Relaxed structures from a DFT study of the etch step *Ti + *OH + HCl(g) → *Ti-Cl + H2O(g) (HCl turning OH into H2O, with its Cl going to Ti; once the site has reacted with 1 HCl) on bare tetragonal SrTiO3(001), TiO2-ended

They can include metastable forms and reference structures, such as a clean host or a free molecule. Learned potentials proposed many of the starting structures, and made any amorphous part.

A slab (ClHO64Sr16Ti24), relaxed in r2SCAN+rVV10 with the first 40 atoms held:
106
Lattice="11.0046 0 0 0 11.0046 0 0 0 22.5" pbc="T T F"
O 1.368 1.44 6.019
O 4.113 1.425 6.011
O 6.871 1.44 6.019
O 9.615 1.425 6.011
O 1.376 4.192 6.007
O 4.133 4.176 6
O 6.878 4.192 6.007
O 9.636 4.176 6
O 1.368 6.943 6.019
O 4.113 6.928 6.011
O 6.871 6.943 6.019
O 9.615 6.928 6.011
O 1.376 9.694 6.007
O 4.133 9.679 6
O 6.878 9.694 6.007
O 9.636 9.679 6
Ti 2.747 2.672 6.094
Ti 8.249 2.672 6.094
Ti 5.495 5.42 6.092
Ti 10.997 5.42 6.092
Ti 2.747 8.175 6.094
Ti 8.249 8.175 6.094
Ti 5.495 10.922 6.092
Ti 10.997 10.922 6.092
Sr -0.001 2.709 7.84
Sr 5.502 2.709 7.84
Sr 2.739 5.46 7.839
Sr 8.241 5.46 7.839
Sr -0.001 8.211 7.84
Sr 5.502 8.211 7.84
Sr 2.739 10.963 7.839
Sr 8.241 10.963 7.839
O 5.492 0.015 7.94
O 10.994 0.015 7.94
O 2.755 2.787 7.94
O 8.258 2.787 7.94
O 5.492 5.518 7.94
O 10.994 5.518 7.94
O 2.755 8.29 7.94
O 8.258 8.29 7.94
O 6.99 6.803 9.848
O 1.476 1.277 9.856
O 6.994 1.297 9.872
O 4.252 1.492 9.894
O 9.741 1.508 9.903
Ti 8.249 2.679 9.893
O 1.268 4.054 9.904
O 6.778 4.056 9.906
O 9.523 4.26 9.907
Ti 5.481 5.437 9.887
Ti 10.967 5.444 9.889
O 1.483 6.8 9.88
O 4.232 7.014 9.887
O 9.738 7.012 9.89
Ti 2.736 8.181 9.889
Ti 8.22 8.201 9.88
O 1.272 9.547 9.894
O 6.79 9.552 9.892
O 4.028 9.757 9.924
O 9.536 9.762 9.947
Ti 10.995 10.949 9.888
Ti 5.452 10.971 9.886
Ti 2.714 2.694 9.992
O 4.036 4.26 9.953
O 5.546 0.007 11.844
O 2.705 2.677 11.846
O 8.259 2.742 11.847
O 0.001 5.532 11.847
O 5.567 5.595 11.844
O 0.068 0.039 11.873
Sr 2.723 0.021 11.92
Sr 5.446 2.742 11.932
Sr 2.712 5.47 11.937
Sr 8.235 5.482 11.905
O 8.226 8.215 11.853
Sr 10.977 8.225 11.901
O 2.74 8.251 11.852
Sr 5.454 8.285 11.899
Sr 8.195 10.999 11.906
Sr 0.017 2.749 11.963
Ti 5.408 0.018 13.692
O 4.17 1.36 13.73
Ti 8.16 2.76 13.689
O 1.415 4.073 13.719
O 4.17 4.148 13.655
Ti 10.908 5.514 13.695
Ti 5.498 5.601 13.675
Ti 2.66 8.244 13.694
Ti 8.167 8.266 13.685
O 9.651 9.593 13.742
Ti 10.867 10.956 13.697
O 6.941 1.365 13.787
O 9.712 1.359 13.769
O 6.91 4.112 13.753
O 9.676 4.119 13.76
O 1.43 6.85 13.781
O 4.181 6.871 13.784
O 6.924 6.853 13.836
O 9.671 6.862 13.781
O 1.411 9.598 13.819
O 4.167 9.635 13.76
O 6.925 9.601 13.775
Ti 2.822 2.957 14.017
O 1.486 1.218 14.056
H 2.095 0.646 14.548
Cl 2.957 2.888 16.28

A slab (ClHO64Sr16Ti24), relaxed in r2SCAN+rVV10 with the first 40 atoms held:
106
Lattice="11.0046 0 0 0 11.0046 0 0 0 25" pbc="T T F"
O 1.368 1.44 6.019
O 4.113 1.425 6.011
O 6.871 1.44 6.019
O 9.615 1.425 6.011
O 1.376 4.192 6.007
O 4.133 4.176 6
O 6.878 4.192 6.007
O 9.636 4.176 6
O 1.368 6.943 6.019
O 4.113 6.928 6.011
O 6.871 6.943 6.019
O 9.615 6.928 6.011
O 1.376 9.694 6.007
O 4.133 9.679 6
O 6.878 9.694 6.007
O 9.636 9.679 6
Ti 2.747 2.672 6.094
Ti 8.249 2.672 6.094
Ti 5.495 5.42 6.092
Ti 10.997 5.42 6.092
Ti 2.747 8.175 6.094
Ti 8.249 8.175 6.094
Ti 5.495 10.922 6.092
Ti 10.997 10.922 6.092
Sr -0.001 2.709 7.84
Sr 5.502 2.709 7.84
Sr 2.739 5.46 7.839
Sr 8.241 5.46 7.839
Sr -0.001 8.211 7.84
Sr 5.502 8.211 7.84
Sr 2.739 10.963 7.839
Sr 8.241 10.963 7.839
O 5.492 0.015 7.94
O 10.994 0.015 7.94
O 2.755 2.787 7.94
O 8.258 2.787 7.94
O 5.492 5.518 7.94
O 10.994 5.518 7.94
O 2.755 8.29 7.94
O 8.258 8.29 7.94
O 6.991 6.803 9.848
O 1.477 1.276 9.856
O 6.995 1.297 9.872
O 4.252 1.492 9.894
O 9.741 1.508 9.903
Ti 8.248 2.679 9.893
O 1.268 4.053 9.904
O 6.778 4.056 9.906
O 9.524 4.259 9.908
Ti 5.48 5.438 9.887
Ti 10.967 5.445 9.889
O 1.484 6.799 9.88
O 4.233 7.014 9.886
O 9.739 7.012 9.89
Ti 2.736 8.181 9.888
Ti 8.218 8.202 9.88
O 1.273 9.547 9.894
O 6.791 9.551 9.892
O 4.029 9.756 9.925
O 9.537 9.762 9.947
Ti 10.995 10.949 9.888
Ti 5.45 10.974 9.887
Ti 2.712 2.696 9.993
O 4.036 4.26 9.954
O 5.546 0.008 11.844
O 2.703 2.676 11.846
O 8.259 2.741 11.847
O 0.001 5.532 11.847
O 5.568 5.596 11.844
O 0.069 0.04 11.874
Sr 2.722 0.022 11.922
Sr 5.446 2.741 11.933
Sr 2.711 5.473 11.938
Sr 8.234 5.484 11.904
O 2.739 8.249 11.852
O 8.226 8.215 11.853
Sr 10.977 8.225 11.9
Sr 5.454 8.286 11.898
Sr 8.195 10.999 11.906
Sr 0.016 2.75 11.963
Ti 5.408 0.018 13.692
O 4.17 1.36 13.73
Ti 8.159 2.76 13.689
O 1.415 4.074 13.719
O 4.17 4.149 13.655
Ti 10.907 5.514 13.696
Ti 5.497 5.601 13.675
Ti 2.659 8.245 13.695
Ti 8.166 8.266 13.685
O 9.652 9.593 13.742
Ti 10.866 10.957 13.698
O 6.94 1.364 13.787
O 9.711 1.359 13.77
O 6.91 4.112 13.753
O 9.677 4.119 13.76
O 1.43 6.85 13.782
O 4.181 6.871 13.784
O 6.924 6.853 13.836
O 9.671 6.862 13.781
O 1.411 9.599 13.818
O 4.167 9.635 13.759
O 6.925 9.601 13.775
Ti 2.822 2.957 14.018
O 1.485 1.218 14.057
H 2.094 0.647 14.55
Cl 2.954 2.888 16.28

A slab (Cl2H2O64Sr16Ti24), relaxed in r2SCAN+rVV10 with the first 40 atoms held:
108
Lattice="11.0046 0 0 0 11.0046 0 0 0 25" pbc="T T F"
O 1.368 1.44 6.019
O 4.113 1.425 6.011
O 6.871 1.44 6.019
O 9.615 1.425 6.011
O 1.376 4.192 6.007
O 4.133 4.176 6
O 6.878 4.192 6.007
O 9.636 4.176 6
O 1.368 6.943 6.019
O 4.113 6.928 6.011
O 6.871 6.943 6.019
O 9.615 6.928 6.011
O 1.376 9.694 6.007
O 4.133 9.679 6
O 6.878 9.694 6.007
O 9.636 9.679 6
Ti 2.747 2.672 6.094
Ti 8.249 2.672 6.094
Ti 5.495 5.42 6.092
Ti 10.997 5.42 6.092
Ti 2.747 8.175 6.094
Ti 8.249 8.175 6.094
Ti 5.495 10.922 6.092
Ti 10.997 10.922 6.092
Sr -0.001 2.709 7.84
Sr 5.502 2.709 7.84
Sr 2.739 5.46 7.839
Sr 8.241 5.46 7.839
Sr -0.001 8.211 7.84
Sr 5.502 8.211 7.84
Sr 2.739 10.963 7.839
Sr 8.241 10.963 7.839
O 5.492 0.015 7.94
O 10.994 0.015 7.94
O 2.755 2.787 7.94
O 8.258 2.787 7.94
O 5.492 5.518 7.94
O 10.994 5.518 7.94
O 2.755 8.29 7.94
O 8.258 8.29 7.94
O 6.979 6.809 9.83
O 1.479 1.28 9.866
O 6.986 1.305 9.877
O 4.248 1.5 9.892
Ti 8.259 2.675 9.885
O 1.267 4.055 9.895
O 6.771 4.063 9.871
O 4.037 4.266 9.949
O 9.517 4.263 9.891
Ti 5.499 5.438 9.869
Ti 10.983 5.425 9.884
O 1.481 6.799 9.892
O 4.221 7.018 9.924
O 9.728 7.012 9.903
Ti 2.731 8.196 9.883
Ti 8.243 8.203 9.871
O 1.268 9.528 9.868
O 6.774 9.556 9.879
O 4.017 9.763 9.923
Ti 5.457 10.953 9.884
O 9.728 1.51 9.959
Ti 2.729 2.676 9.972
O 9.518 9.753 9.957
Ti 0.009 10.94 9.988
O 2.714 2.709 11.842
O 8.181 2.819 11.841
O 10.994 5.524 11.839
O 5.615 5.582 11.844
O 8.174 8.199 11.846
O 5.547 11 11.842
Sr 5.453 2.724 11.879
Sr 2.72 5.454 11.874
Sr 8.267 5.492 11.857
Sr 10.982 8.232 11.888
O 2.709 8.312 11.87
Sr 5.482 8.281 11.873
O 0.121 10.976 11.89
Sr 8.202 10.982 11.879
Sr 2.697 0.031 11.989
Sr 0.046 2.704 12.003
O 9.56 1.335 13.634
O 4.199 4.154 13.634
Ti 5.402 0.02 13.689
O 4.152 1.362 13.689
Ti 8.149 2.745 13.667
O 1.458 4.188 13.705
Ti 5.589 5.53 13.657
Ti 10.901 5.495 13.683
O 4.14 6.859 13.746
Ti 2.785 8.101 13.689
Ti 8.156 8.26 13.68
O 9.671 9.554 13.658
O 6.884 1.427 13.783
O 9.694 4.09 13.765
O 6.911 4.179 13.803
O 9.632 6.84 13.756
O 1.38 6.947 13.755
O 4.192 9.629 13.788
O 6.959 9.64 13.777
O 1.333 1.422 13.898
Ti 2.843 2.973 13.938
O 6.869 6.898 13.856
Ti 10.725 10.983 13.933
O 1.538 9.711 14.054
H 2.038 10.291 14.648
H 1.215 1.558 14.859
Cl 10.829 0.111 16.217
Cl 2.837 2.798 16.206

A slab (Cl2H2O64Sr16Ti24), relaxed in r2SCAN+rVV10 with the first 40 atoms held:
108
Lattice="11.0046 0 0 0 11.0046 0 0 0 25" pbc="T T F"
O 1.368 1.44 6.019
O 4.113 1.425 6.011
O 6.871 1.44 6.019
O 9.615 1.425 6.011
O 1.376 4.192 6.007
O 4.133 4.176 6
O 6.878 4.192 6.007
O 9.636 4.176 6
O 1.368 6.943 6.019
O 4.113 6.928 6.011
O 6.871 6.943 6.019
O 9.615 6.928 6.011
O 1.376 9.694 6.007
O 4.133 9.679 6
O 6.878 9.694 6.007
O 9.636 9.679 6
Ti 2.747 2.672 6.094
Ti 8.249 2.672 6.094
Ti 5.495 5.42 6.092
Ti 10.997 5.42 6.092
Ti 2.747 8.175 6.094
Ti 8.249 8.175 6.094
Ti 5.495 10.922 6.092
Ti 10.997 10.922 6.092
Sr -0.001 2.709 7.84
Sr 5.502 2.709 7.84
Sr 2.739 5.46 7.839
Sr 8.241 5.46 7.839
Sr -0.001 8.211 7.84
Sr 5.502 8.211 7.84
Sr 2.739 10.963 7.839
Sr 8.241 10.963 7.839
O 5.492 0.015 7.94
O 10.994 0.015 7.94
O 2.755 2.787 7.94
O 8.258 2.787 7.94
O 5.492 5.518 7.94
O 10.994 5.518 7.94
O 2.755 8.29 7.94
O 8.258 8.29 7.94
O 1.476 1.283 9.85
O 6.986 6.808 9.845
O 6.986 1.298 9.864
O 4.249 1.49 9.873
O 9.733 1.498 9.895
Ti 8.245 2.686 9.887
O 1.289 4.051 9.921
O 6.784 4.059 9.906
O 9.53 4.241 9.916
Ti 5.476 5.443 9.886
Ti 10.963 5.458 9.937
O 1.483 6.807 9.88
O 4.231 7.006 9.88
O 9.731 7.009 9.88
Ti 2.734 8.188 9.886
Ti 8.217 8.198 9.879
O 1.279 9.554 9.9
O 6.795 9.558 9.911
O 4.037 9.754 9.91
O 9.54 9.757 9.946
Ti 10.984 10.946 9.888
Ti 5.45 10.98 9.881
Ti 2.705 2.693 9.967
O 4.045 4.249 9.964
O 5.517 0.034 11.849
O 8.237 2.716 11.843
O 10.994 5.546 11.841
O 5.572 5.604 11.842
O 2.773 8.269 11.839
Sr 2.719 0 11.902
O 0.066 0.056 11.871
O 2.73 2.624 11.857
Sr 5.455 2.74 11.91
Sr 10.989 2.768 11.93
Sr 2.691 5.495 11.915
Sr 8.246 5.48 11.913
O 8.236 8.203 11.857
Sr 10.977 8.203 11.919
Sr 5.452 8.287 11.892
Sr 8.189 10.999 11.896
O 1.409 4.048 13.623
O 4.16 4.143 13.633
Ti 5.4 0.015 13.697
Ti 8.147 2.748 13.685
O 9.655 4.12 13.704
Ti 5.499 5.605 13.669
O 1.438 6.868 13.709
Ti 2.655 8.238 13.686
Ti 8.162 8.273 13.685
O 9.65 9.595 13.741
Ti 10.866 10.963 13.693
O 4.166 1.365 13.797
O 6.94 1.356 13.798
O 9.712 1.367 13.775
O 6.899 4.105 13.752
Ti 10.875 5.503 13.806
O 4.181 6.869 13.791
O 6.925 6.853 13.838
O 9.669 6.857 13.803
O 1.413 9.606 13.8
O 4.173 9.638 13.766
O 6.921 9.602 13.76
Ti 2.808 2.941 13.876
O 1.487 1.216 14.084
H 2.112 0.627 14.533
H 1.4 4.289 16.249
Cl 2.713 3.161 16.284
Cl 0.322 5.243 16.292

A slab (Cl2H2O64Sr16Ti24), relaxed in r2SCAN+rVV10 with the first 40 atoms held:
108
Lattice="11.0046 0 0 0 11.0046 0 0 0 25" pbc="T T F"
O 1.368 1.44 6.019
O 4.113 1.425 6.011
O 6.871 1.44 6.019
O 9.615 1.425 6.011
O 1.376 4.192 6.007
O 4.133 4.176 6
O 6.878 4.192 6.007
O 9.636 4.176 6
O 1.368 6.943 6.019
O 4.113 6.928 6.011
O 6.871 6.943 6.019
O 9.615 6.928 6.011
O 1.376 9.694 6.007
O 4.133 9.679 6
O 6.878 9.694 6.007
O 9.636 9.679 6
Ti 2.747 2.672 6.094
Ti 8.249 2.672 6.094
Ti 5.495 5.42 6.092
Ti 10.997 5.42 6.092
Ti 2.747 8.175 6.094
Ti 8.249 8.175 6.094
Ti 5.495 10.922 6.092
Ti 10.997 10.922 6.092
Sr -0.001 2.709 7.84
Sr 5.502 2.709 7.84
Sr 2.739 5.46 7.839
Sr 8.241 5.46 7.839
Sr -0.001 8.211 7.84
Sr 5.502 8.211 7.84
Sr 2.739 10.963 7.839
Sr 8.241 10.963 7.839
O 5.492 0.015 7.94
O 10.994 0.015 7.94
O 2.755 2.787 7.94
O 8.258 2.787 7.94
O 5.492 5.518 7.94
O 10.994 5.518 7.94
O 2.755 8.29 7.94
O 8.258 8.29 7.94
O 1.479 1.289 9.894
O 6.995 1.294 9.875
O 4.248 1.485 9.895
O 9.739 1.502 9.905
Ti 8.238 2.688 9.891
O 1.28 4.051 9.907
O 6.783 4.054 9.9
O 4.041 4.255 9.921
O 9.531 4.252 9.901
Ti 5.471 5.446 9.881
Ti 10.951 5.461 9.889
O 1.487 6.795 9.878
O 6.992 6.798 9.875
O 4.238 7.004 9.882
O 9.742 7.002 9.887
Ti 2.725 8.188 9.884
Ti 8.211 8.216 9.879
O 1.29 9.549 9.898
O 6.798 9.544 9.889
O 4.042 9.745 9.913
O 9.536 9.746 9.915
Ti 5.445 10.982 9.884
Ti 10.974 10.952 9.924
Ti 2.704 2.716 9.973
O 8.252 2.758 11.841
O 11 5.531 11.842
O 2.76 8.234 11.843
O 5.545 11.001 11.838
O 2.764 2.735 11.855
Sr 5.454 2.746 11.928
Sr 2.713 5.493 11.92
Sr 8.229 5.483 11.901
O 5.529 5.55 11.852
O 8.25 8.236 11.857
Sr 10.973 8.247 11.915
Sr 5.451 8.28 11.891
O 0.009 10.987 11.87
Sr 2.711 11.003 11.87
Sr 8.205 11.003 11.909
Sr 0.012 2.726 11.959
Ti 5.407 0.012 13.684
O 4.183 1.355 13.729
O 9.695 1.36 13.725
Ti 8.157 2.765 13.685
O 1.414 4.082 13.701
Ti 10.904 5.521 13.687
Ti 5.489 5.598 13.684
Ti 2.658 8.254 13.688
Ti 8.16 8.263 13.688
O 1.518 1.231 13.817
O 6.942 1.365 13.777
O 4.171 4.134 13.761
O 6.911 4.114 13.757
O 9.68 4.115 13.765
O 1.426 6.849 13.774
O 6.918 6.85 13.815
O 4.18 6.862 13.787
O 9.663 6.862 13.778
O 1.416 9.594 13.768
O 4.166 9.625 13.757
O 6.921 9.597 13.774
O 9.641 9.591 13.801
Ti 10.834 10.955 13.779
Ti 2.803 2.942 13.911
H 2.094 0.667 14.357
H 1.159 1.301 16.338
Cl 2.6 2.588 16.271
Cl 0.219 0.304 16.405

A slab (Cl2O63Sr16Ti24), relaxed in r2SCAN+rVV10 with the first 40 atoms held:
105
Lattice="11.0046 0 0 0 11.0046 0 0 0 25" pbc="T T F"
O 1.368 1.44 6.019
O 4.113 1.425 6.011
O 6.871 1.44 6.019
O 9.615 1.425 6.011
O 1.376 4.192 6.007
O 4.133 4.176 6
O 6.878 4.192 6.007
O 9.636 4.176 6
O 1.368 6.943 6.019
O 4.113 6.928 6.011
O 6.871 6.943 6.019
O 9.615 6.928 6.011
O 1.376 9.694 6.007
O 4.133 9.679 6
O 6.878 9.694 6.007
O 9.636 9.679 6
Ti 2.747 2.672 6.094
Ti 8.249 2.672 6.094
Ti 5.495 5.42 6.092
Ti 10.997 5.42 6.092
Ti 2.747 8.175 6.094
Ti 8.249 8.175 6.094
Ti 5.495 10.922 6.092
Ti 10.997 10.922 6.092
Sr -0.001 2.709 7.84
Sr 5.502 2.709 7.84
Sr 2.739 5.46 7.839
Sr 8.241 5.46 7.839
Sr -0.001 8.211 7.84
Sr 5.502 8.211 7.84
Sr 2.739 10.963 7.839
Sr 8.241 10.963 7.839
O 5.492 0.015 7.94
O 10.994 0.015 7.94
O 2.755 2.787 7.94
O 8.258 2.787 7.94
O 5.492 5.518 7.94
O 10.994 5.518 7.94
O 2.755 8.29 7.94
O 8.258 8.29 7.94
O 1.484 1.256 9.815
O 7.009 6.795 9.805
Ti 10.954 0.015 9.909
O 6.994 1.29 9.863
O 4.251 1.475 9.882
O 9.744 1.478 9.908
Ti 8.188 2.735 9.889
O 6.808 4.047 9.896
O 1.289 4.052 9.902
O 9.552 4.227 9.921
Ti 5.436 5.505 9.89
Ti 10.96 5.463 9.886
O 1.487 6.788 9.865
O 4.247 6.983 9.86
O 9.743 6.984 9.896
Ti 2.677 8.227 9.887
Ti 8.197 8.212 9.88
O 1.305 9.532 9.921
O 6.815 9.551 9.906
O 4.056 9.731 9.935
Ti 5.433 11 9.88
Ti 2.683 2.699 10.01
O 4.07 4.233 10.01
O 9.574 9.734 9.995
O 5.529 0.039 11.846
O 2.64 2.602 11.847
O 8.23 2.737 11.84
O 5.65 5.675 11.834
O 2.779 8.18 11.836
Sr 2.722 0.006 11.926
Sr 8.163 0.011 11.894
O 0.129 0.116 11.902
Sr 5.453 2.749 11.886
O 0.028 5.522 11.853
Sr 2.691 5.486 11.918
Sr 8.248 5.486 11.9
O 8.196 8.168 11.859
Sr 10.961 8.22 11.889
Sr 5.429 8.315 11.879
Sr 10.992 2.774 11.959
O 4.197 4.184 13.483
Ti 5.38 0.05 13.692
O 9.638 1.319 13.703
O 4.129 1.407 13.733
Ti 8.144 2.759 13.685
O 1.464 4.058 13.737
O 6.909 4.118 13.746
Ti 10.916 5.509 13.705
Ti 5.522 5.636 13.665
Ti 2.648 8.244 13.679
Ti 8.131 8.261 13.687
O 1.382 9.573 13.662
O 6.9 9.601 13.749
O 9.624 9.567 13.742
O 4.145 9.659 13.736
Ti 10.806 10.915 13.72
O 6.899 1.373 13.8
O 9.687 4.097 13.754
O 1.439 6.843 13.802
O 9.683 6.845 13.771
O 4.202 6.881 13.789
O 6.944 6.848 13.919
Ti 2.944 3.044 14.086
Cl 1.324 1.174 15.043
Cl 3.403 3.425 16.27

A slab (Cl2O63Sr16Ti24), relaxed in r2SCAN+rVV10 with the first 40 atoms held:
105
Lattice="11.0046 0 0 0 11.0046 0 0 0 25" pbc="T T F"
O 1.368 1.44 6.019
O 4.113 1.425 6.011
O 6.871 1.44 6.019
O 9.615 1.425 6.011
O 1.376 4.192 6.007
O 4.133 4.176 6
O 6.878 4.192 6.007
O 9.636 4.176 6
O 1.368 6.943 6.019
O 4.113 6.928 6.011
O 6.871 6.943 6.019
O 9.615 6.928 6.011
O 1.376 9.694 6.007
O 4.133 9.679 6
O 6.878 9.694 6.007
O 9.636 9.679 6
Ti 2.747 2.672 6.094
Ti 8.249 2.672 6.094
Ti 5.495 5.42 6.092
Ti 10.997 5.42 6.092
Ti 2.747 8.174 6.094
Ti 8.249 8.174 6.094
Ti 5.495 10.922 6.092
Ti 10.997 10.922 6.092
Sr -0.001 2.709 7.84
Sr 5.502 2.709 7.84
Sr 2.739 5.46 7.839
Sr 8.241 5.46 7.839
Sr -0.001 8.211 7.84
Sr 5.502 8.211 7.84
Sr 2.739 10.963 7.839
Sr 8.241 10.963 7.839
O 5.492 0.016 7.94
O 10.994 0.016 7.94
O 2.755 2.787 7.94
O 8.258 2.787 7.94
O 5.492 5.518 7.94
O 10.994 5.518 7.94
O 2.755 8.29 7.94
O 8.258 8.29 7.94
O 1.466 1.274 9.817
O 6.987 6.818 9.806
O 6.98 1.307 9.869
O 4.242 1.486 9.883
O 9.728 1.502 9.91
Ti 8.25 2.685 9.889
O 1.276 4.059 9.898
O 6.786 4.069 9.892
O 9.532 4.251 9.914
Ti 5.485 5.447 9.889
Ti 10.98 5.439 9.886
O 1.469 6.804 9.868
O 4.226 7.002 9.861
O 9.729 7.003 9.898
Ti 2.736 8.18 9.886
Ti 8.222 8.195 9.88
O 1.279 9.549 9.914
O 6.794 9.568 9.904
O 4.033 9.748 9.934
Ti 0.002 10.959 9.906
Ti 5.453 10.975 9.879
Ti 2.708 2.681 10.009
O 4.051 4.249 10.009
O 9.548 9.758 9.989
O 5.522 0.038 11.848
O 2.64 2.604 11.848
O 8.223 2.755 11.839
O 5.644 5.678 11.832
O 2.769 8.197 11.836
Sr 8.171 0.002 11.893
O 0.126 0.111 11.901
Sr 5.465 2.735 11.884
O 0.024 5.519 11.85
Sr 2.702 5.48 11.923
Sr 8.254 5.482 11.899
O 8.19 8.181 11.858
Sr 10.975 8.208 11.891
Sr 5.441 8.305 11.878
Sr 2.732 11.003 11.926
Sr 0.003 2.762 11.961
O 4.206 4.176 13.483
Ti 5.382 0.044 13.694
O 9.634 1.317 13.694
O 4.127 1.402 13.737
Ti 8.146 2.757 13.683
O 1.472 4.063 13.737
Ti 10.918 5.502 13.704
Ti 5.524 5.632 13.663
Ti 2.65 8.244 13.681
Ti 8.134 8.261 13.687
O 1.387 9.579 13.671
O 9.629 9.562 13.744
O 4.151 9.654 13.74
Ti 10.809 10.911 13.719
O 6.898 1.378 13.793
O 6.915 4.124 13.752
O 9.695 4.093 13.757
O 1.438 6.848 13.796
O 9.682 6.841 13.765
O 4.197 6.876 13.783
O 6.905 9.606 13.755
O 6.941 6.853 13.913
Ti 2.951 3.039 14.086
Cl 1.312 1.186 15.044
Cl 3.407 3.423 16.27

A slab (Cl2O63Sr16Ti24), relaxed in r2SCAN+rVV10 with the first 40 atoms held:
105
Lattice="11.0046 0 0 0 11.0046 0 0 0 25" pbc="T T F"
O 1.37 1.44 6.02
O 4.11 1.43 6.01
O 6.87 1.44 6.02
O 9.62 1.43 6.01
O 1.38 4.19 6.01
O 4.13 4.18 6
O 6.88 4.19 6.01
O 9.64 4.18 6
O 1.37 6.94 6.02
O 4.11 6.93 6.01
O 6.87 6.94 6.02
O 9.62 6.93 6.01
O 1.38 9.69 6.01
O 4.13 9.68 6
O 6.88 9.69 6.01
O 9.64 9.68 6
Ti 2.75 2.67 6.09
Ti 8.25 2.67 6.09
Ti 5.5 5.42 6.09
Ti 11 5.42 6.09
Ti 2.75 8.17 6.09
Ti 8.25 8.17 6.09
Ti 5.5 10.92 6.09
Ti 11 10.92 6.09
Sr 0 2.71 7.84
Sr 5.5 2.71 7.84
Sr 2.74 5.46 7.84
Sr 8.24 5.46 7.84
Sr 0 8.21 7.84
Sr 5.5 8.21 7.84
Sr 2.74 10.96 7.84
Sr 8.24 10.96 7.84
O 5.49 0.02 7.94
O 10.99 0.02 7.94
O 2.76 2.79 7.94
O 8.26 2.79 7.94
O 5.49 5.52 7.94
O 10.99 5.52 7.94
O 2.76 8.29 7.94
O 8.26 8.29 7.94
O 1.496 1.309 9.814
O 6.969 6.798 9.794
O 6.975 1.311 9.861
O 4.235 1.491 9.91
O 9.722 1.495 9.89
Ti 2.707 2.694 9.9
Ti 8.235 2.692 9.885
O 1.305 4.063 9.909
O 6.801 4.065 9.905
O 9.552 4.233 9.921
Ti 5.473 5.476 9.886
Ti 10.964 5.457 9.889
O 1.473 6.805 9.863
O 4.221 6.984 9.898
O 9.72 6.984 9.888
Ti 2.697 8.223 9.876
Ti 8.212 8.203 9.885
O 1.307 9.546 9.884
O 6.799 9.56 9.87
O 4.049 9.741 9.935
Ti 5.466 10.972 9.888
O 4.054 4.231 9.997
O 9.547 9.718 10.018
Ti 10.977 10.981 10.011
O 5.572 0.006 11.835
O 0.148 0.125 11.838
O 8.249 2.723 11.849
O 0.017 5.551 11.838
O 8.096 8.103 11.841
O 2.73 8.238 11.846
Sr 8.233 0.009 11.927
O 2.646 2.625 11.904
Sr 5.514 2.75 11.885
Sr 8.234 5.465 11.897
Sr 2.709 5.562 11.887
O 5.597 5.601 11.855
Sr 5.425 8.299 11.875
Sr 10.973 8.255 11.881
Sr 2.704 10.989 11.924
Sr 10.962 2.721 11.955
O 9.586 9.558 13.482
Ti 5.416 0.021 13.678
O 9.71 1.296 13.737
O 4.197 1.388 13.678
Ti 8.164 2.746 13.702
Ti 2.848 2.956 13.718
O 1.452 4.144 13.696
O 4.201 4.143 13.725
O 9.699 4.102 13.746
Ti 10.911 5.52 13.682
Ti 5.496 5.629 13.684
Ti 8.124 8.228 13.672
Ti 2.622 8.29 13.694
O 1.363 9.648 13.726
O 4.144 9.652 13.732
O 6.942 1.349 13.804
O 6.929 4.089 13.751
O 1.416 6.897 13.8
O 4.172 6.876 13.757
O 9.657 6.859 13.761
O 6.901 9.575 13.775
O 6.916 6.819 13.934
Ti 10.72 10.81 14.078
Cl 1.579 1.454 15.045
Cl 10.348 10.357 16.265
